Relaxed point defects in BiW2SSe3Br2Cl (C2)

Each is one defect in a periodic cell, named by the atoms that it adds and removes. Nearby atoms may have rearranged, and its site needn't be the most stable one. Unless it was free, the lattice is the bulk crystal's, which may come from another functional.

As in place of one Se atom (AsBi16Br32Cl16S16Se47W32, charge -1), relaxed in r2SCAN+rVV10:
160
Lattice="-10.9008 0 -13.4591 13.2054 -11.4379 -0.029 -13.2054 -11.4379 0.029" pbc="T T T"
Bi -10.901 -17.725 -13.457
Bi -7.602 -15.797 -13.464
Bi -7.601 -12.007 -13.462
Bi -0.995 -12.008 -13.478
Bi -10.914 -10.083 -13.458
Bi -4.304 -10.076 -13.471
Bi -10.898 -6.291 -13.456
Bi -14.207 -4.359 -13.45
Bi -7.604 -4.357 -13.463
Cl -15.321 -13.9 -11.854
Cl -8.71 -13.902 -11.86
Cl -2.105 -13.9 -11.872
Cl -12.014 -8.182 -11.85
Cl -5.408 -8.18 -11.866
Cl -8.708 -2.46 -11.855
Cl -12.011 -19.619 -11.85
Cl -18.613 -8.188 -11.847
Br -8.66 -21.501 -11.696
Br -15.249 -17.768 -11.699
Br -8.647 -17.77 -11.713
Br -11.963 -15.779 -11.691
Br -5.357 -15.786 -11.704
Br -18.547 -12.051 -11.697
Br -11.952 -12.054 -11.71
Br -5.344 -12.049 -11.722
Br 1.258 -12.05 -11.733
Br -15.268 -10.062 -11.69
Br -8.667 -10.066 -11.697
Br -2.056 -10.063 -11.711
Br -15.248 -6.333 -11.699
Br -8.649 -6.335 -11.707
Br -11.961 -4.343 -11.688
Br -5.359 -4.346 -11.701
Se -5.452 -20.897 -8.385
Se -10.418 -18.037 -8.374
Se -7.095 -18.035 -8.381
Se -3.806 -18.037 -8.39
Se -15.362 -15.182 -8.364
Se -8.764 -15.182 -8.383
Se -2.146 -15.184 -8.396
Se -16.998 -12.318 -8.358
Se -13.715 -12.322 -8.368
Se -10.399 -12.327 -8.377
Se -7.113 -12.32 -8.399
Se -3.791 -12.326 -8.393
Se -0.508 -12.322 -8.398
Se 2.809 -12.318 -8.401
Se -12.051 -9.465 -8.372
Se -5.458 -9.46 -8.39
Se 1.146 -9.463 -8.399
Se -13.692 -6.602 -8.365
Se -10.409 -6.6 -8.376
Se -7.094 -6.597 -8.383
Se -3.815 -6.599 -8.391
Se -0.498 -6.602 -8.394
Se -8.754 -3.742 -8.378
Se -7.112 -0.877 -8.382
S -5.445 -15.165 -8.256
S 1.155 -15.169 -8.266
S -2.154 -9.45 -8.261
S -5.454 -3.727 -8.252
S -8.755 -20.883 -8.243
S -12.062 -15.171 -8.239
S -15.353 -9.45 -8.23
S -8.747 -9.446 -8.248
W -5.449 -22.805 -6.725
W -7.129 -19.959 -6.722
W -3.765 -19.961 -6.73
W -8.754 -17.087 -6.722
W -2.142 -17.089 -6.734
W -12.059 -17.04 -6.711
W -5.446 -17.037 -6.731
W 1.159 -17.04 -6.74
W -13.677 -14.247 -6.708
W -10.438 -14.248 -6.716
W -7.073 -14.23 -6.734
W -3.821 -14.246 -6.733
W -0.464 -14.246 -6.738
W 2.777 -14.242 -6.742
W -12.051 -11.373 -6.715
W -5.463 -11.38 -6.733
W 1.152 -11.371 -6.74
W -15.352 -11.321 -6.703
W -8.738 -11.329 -6.728
W -2.148 -11.322 -6.739
W 4.455 -11.317 -6.747
W -13.727 -8.525 -6.708
W -10.367 -8.525 -6.72
W -7.129 -8.519 -6.725
W -3.772 -8.524 -6.736
W -0.531 -8.526 -6.737
W 2.83 -8.523 -6.744
W -2.154 -5.651 -6.733
W -8.747 -5.648 -6.719
W -5.452 -5.598 -6.727
W -7.071 -2.801 -6.723
W -3.83 -2.803 -6.728
S -2.14 -20.886 -5.208
S -12.052 -15.169 -5.185
S -5.452 -15.156 -5.208
S 1.161 -15.168 -5.214
S -8.739 -9.461 -5.199
S -2.152 -9.453 -5.212
S 4.458 -9.445 -5.222
S -5.447 -3.728 -5.2
Se -5.443 -20.896 -5.066
Se -7.088 -18.03 -5.066
Se -3.802 -18.034 -5.073
Se -0.48 -18.039 -5.077
Se -8.739 -15.168 -5.064
Se -2.141 -15.182 -5.074
Se 4.461 -15.181 -5.087
Se -10.373 -12.32 -5.06
Se -3.801 -12.319 -5.075
Se -0.507 -12.321 -5.08
Se 2.816 -12.317 -5.083
Se 6.1 -12.316 -5.092
Se -12.039 -9.467 -5.055
Se -5.452 -9.478 -5.071
Se 1.154 -9.463 -5.08
Se -10.401 -6.605 -5.057
Se -7.087 -6.6 -5.062
Se -3.81 -6.605 -5.072
Se -0.491 -6.602 -5.077
Se 2.798 -6.596 -5.086
Se -2.147 -3.745 -5.072
Se -3.786 -0.879 -5.069
Se -13.703 -12.321 -5.05
As -7.104 -12.322 -5.025
Br -2.249 -21.497 -1.758
Br 4.349 -17.766 -1.761
Br -5.552 -15.778 -1.755
Br 1.053 -15.778 -1.766
Br -5.555 -12.035 -1.77
Br 1.047 -12.048 -1.755
Br 7.651 -12.047 -1.767
Br -2.248 -10.054 -1.766
Br 4.355 -10.059 -1.774
Br 4.347 -6.33 -1.758
Br -5.548 -4.339 -1.752
Br 1.052 -4.341 -1.764
Br -2.253 -17.768 -1.747
Br -12.16 -12.046 -1.724
Br -8.865 -10.057 -1.746
Br -2.253 -6.328 -1.745
Cl 1.105 -19.62 -1.606
Cl -8.797 -13.909 -1.58
Cl -2.2 -13.906 -1.61
Cl 4.407 -13.903 -1.614
Cl -5.496 -8.179 -1.601
Cl 1.103 -8.186 -1.607
Cl 7.71 -8.185 -1.622
Cl -2.195 -2.466 -1.599
Bi -0.002 -21.515 0.001
Bi -3.308 -15.793 0.002
Bi -9.899 -12.01 0.016
Bi -3.315 -12.006 -0.011
Bi -6.606 -10.084 -0.007
Bi -6.601 -6.293 0.013
Bi 6.604 -6.287 -0.016

As in place of one Se atom (AsBi16Br32Cl16S16Se47W32, atomic moments summing to 0.9 μB), relaxed in r2SCAN+rVV10:
160
Lattice="-10.9008 0 -13.4591 13.2054 -11.4379 -0.029 -13.2054 -11.4379 0.029" pbc="T T T"
Bi -10.9 -17.727 -13.457
Bi -7.603 -15.795 -13.463
Bi -7.6 -12.008 -13.462
Bi -0.995 -12.009 -13.479
Bi -4.302 -10.075 -13.472
Bi -10.898 -6.291 -13.457
Bi -14.207 -4.357 -13.45
Bi -7.603 -4.356 -13.465
Cl -15.318 -13.898 -11.853
Cl -8.708 -13.901 -11.854
Cl -2.103 -13.9 -11.867
Cl -5.406 -8.179 -11.862
Cl -8.706 -2.46 -11.854
Cl -12.008 -19.619 -11.846
Cl -18.613 -8.19 -11.845
Cl -12.012 -8.181 -11.846
Br -8.658 -21.503 -11.696
Br -15.249 -17.767 -11.697
Br -8.648 -17.769 -11.708
Br -11.963 -15.78 -11.687
Br -5.358 -15.787 -11.699
Br -11.961 -12.054 -11.708
Br -18.547 -12.049 -11.699
Br -5.345 -12.047 -11.717
Br 1.259 -12.049 -11.731
Br -15.272 -10.064 -11.692
Br -8.669 -10.066 -11.692
Br -2.056 -10.063 -11.708
Br -15.248 -6.333 -11.695
Br -8.647 -6.332 -11.707
Br -11.961 -4.344 -11.687
Br -5.358 -4.346 -11.701
Se -5.451 -20.898 -8.387
Se -10.417 -18.04 -8.373
Se -7.093 -18.036 -8.381
Se -3.801 -18.04 -8.39
Se -15.363 -15.181 -8.366
Se -8.764 -15.181 -8.37
Se -2.14 -15.185 -8.394
Se -16.999 -12.316 -8.361
Se -13.717 -12.32 -8.367
Se -10.4 -12.328 -8.365
Se -7.111 -12.318 -8.386
Se -3.786 -12.326 -8.386
Se -0.503 -12.32 -8.396
Se 2.813 -12.316 -8.403
Se -12.052 -9.464 -8.372
Se -5.455 -9.454 -8.383
Se 1.149 -9.463 -8.4
Se -13.689 -6.602 -8.367
Se -10.408 -6.592 -8.376
Se -7.092 -6.589 -8.382
Se -3.812 -6.594 -8.389
Se -0.498 -6.603 -8.395
Se -8.751 -3.737 -8.38
Se -7.11 -0.876 -8.384
S 1.158 -15.165 -8.266
S -2.152 -9.45 -8.256
S -5.452 -3.722 -8.252
S -8.753 -20.884 -8.243
S -12.066 -15.174 -8.233
S -5.435 -15.168 -8.246
S -15.352 -9.45 -8.23
S -8.746 -9.436 -8.241
W -5.448 -22.804 -6.727
W -7.127 -19.958 -6.723
W -3.764 -19.963 -6.732
W -8.753 -17.09 -6.721
W -2.138 -17.091 -6.734
W -12.058 -17.044 -6.711
W -5.441 -17.043 -6.73
W 1.16 -17.035 -6.741
W -10.448 -14.253 -6.71
W -13.682 -14.243 -6.709
W -7.061 -14.24 -6.722
W -3.809 -14.245 -6.728
W -0.46 -14.245 -6.738
W 2.78 -14.238 -6.743
W -12.053 -11.372 -6.714
W -5.457 -11.375 -6.727
W 1.158 -11.369 -6.74
W -15.355 -11.32 -6.705
W -8.743 -11.313 -6.718
W -2.142 -11.323 -6.737
W 4.457 -11.317 -6.748
W -13.726 -8.525 -6.709
W -10.371 -8.517 -6.721
W -7.123 -8.509 -6.721
W -3.769 -8.518 -6.734
W -0.528 -8.525 -6.736
W 2.833 -8.526 -6.745
W -8.746 -5.642 -6.719
W -5.45 -5.591 -6.726
W -2.151 -5.648 -6.733
W -7.069 -2.797 -6.724
W -3.828 -2.8 -6.729
S -2.139 -20.887 -5.21
S -12.062 -15.175 -5.186
S -5.435 -15.168 -5.211
S 1.165 -15.166 -5.215
S -2.147 -9.451 -5.213
S -8.742 -9.441 -5.203
S 4.461 -9.446 -5.224
S -5.446 -3.722 -5.201
Se -5.442 -20.897 -5.067
Se -7.085 -18.034 -5.066
Se -3.796 -18.04 -5.074
Se -0.476 -18.04 -5.078
Se -8.747 -15.176 -5.065
Se -2.129 -15.186 -5.073
Se 4.463 -15.174 -5.087
Se -13.709 -12.32 -5.051
Se -10.385 -12.323 -5.062
As -7.103 -12.319 -5.063
Se -3.787 -12.319 -5.073
Se -0.499 -12.321 -5.079
Se 2.82 -12.316 -5.083
Se 6.102 -12.314 -5.092
Se -12.041 -9.463 -5.055
Se -5.446 -9.464 -5.069
Se 1.157 -9.463 -5.08
Se -10.401 -6.595 -5.059
Se -7.085 -6.587 -5.062
Se -3.807 -6.597 -5.072
Se -0.491 -6.603 -5.076
Se 2.797 -6.602 -5.087
Se -2.15 -3.743 -5.071
Se -3.787 -0.877 -5.069
Br -2.248 -21.498 -1.761
Br -2.251 -17.767 -1.751
Br 4.35 -17.765 -1.763
Br -5.549 -15.778 -1.76
Br 1.054 -15.778 -1.767
Br -5.557 -12.036 -1.78
Br 1.048 -12.046 -1.756
Br 7.652 -12.046 -1.77
Br -8.861 -10.059 -1.759
Br -2.248 -10.056 -1.769
Br 4.355 -10.06 -1.775
Br 4.348 -6.328 -1.764
Br -5.549 -4.34 -1.754
Br 1.053 -4.34 -1.768
Br -12.159 -12.047 -1.729
Br -2.252 -6.328 -1.747
Cl 1.104 -19.62 -1.61
Cl -8.799 -13.907 -1.59
Cl -2.201 -13.905 -1.615
Cl 4.406 -13.903 -1.616
Cl -5.499 -8.179 -1.606
Cl 1.102 -8.186 -1.61
Cl 7.709 -8.184 -1.627
Cl -2.196 -2.466 -1.603
Bi -0.003 -21.513 0
Bi -3.306 -15.793 0.003
Bi -9.901 -12.011 0.016
Bi -3.313 -12.007 -0.013
Bi -6.61 -10.08 -0.009
Bi -0.012 -10.08 0.001
Bi -6.6 -6.293 0.014
Bi 6.604 -6.29 -0.017
